Relaxed crystal structures

Zr3O (R-3c), relaxed in r2SCAN:
{"group": "R-3c", "cell": {"a": 5.656, "c": 15.581}, "sites": [["Zr", "18e", 0.3418, 0, 0.25], ["O", "6b", 0, 0, 0]]}

ZrNb (Pm-3m), relaxed in r2SCAN:
{"group": "Pm-3m", "cell": {"a": 3.461}, "sites": [["Zr", "1a", 0, 0, 0], ["Nb", "1b", 0.5, 0.5, 0.5]]}

Zr2SbP (P63/mmc), relaxed in r2SCAN:
{"group": "P6_3/mmc", "cell": {"a": 3.843, "c": 13.326}, "sites": [["Zr", "4f", "1/3", "2/3", 0.6029], ["P", "2a", 0, 0, 0], ["Sb", "2c", "1/3", "2/3", 0.25]]}

Hf2ZrS (P-6m2), relaxed in r2SCAN:
{"group": "P-6m2", "cell": {"a": 3.334, "c": 8.522}, "sites": [["S", "1c", "1/3", "2/3", 0], ["Hf", "2g", 0, 0, 0.208], ["Zr", "1f", "2/3", "1/3", 0.5]]}

ZrNb (P4/mmm), relaxed in r2SCAN:
{"group": "P4/mmm", "cell": {"a": 3.312, "c": 18.823}, "sites": [["Nb", "1a", 0, 0, 0], ["Nb", "2h", 0.5, 0.5, 0.0889], ["Nb", "2g", 0, 0, 0.171], ["Zr", "2h", 0.5, 0.5, 0.2708], ["Zr", "2g", 0, 0, 0.3853], ["Zr", "1d", 0.5, 0.5, 0.5]]}

HfZr2S (P-6m2), relaxed in r2SCAN:
{"group": "P-6m2", "cell": {"a": 3.369, "c": 8.509}, "sites": [["S", "1c", "1/3", "2/3", 0], ["Zr", "2g", 0, 0, 0.2095], ["Hf", "1f", "2/3", "1/3", 0.5]]}

Zr3O (P-31m), relaxed in r2SCAN:
{"group": "P-31m", "cell": {"a": 5.672, "c": 5.193}, "sites": [["Zr", "6k", 0.3381, 0, 0.256], ["O", "2c", "1/3", "2/3", 0]]}
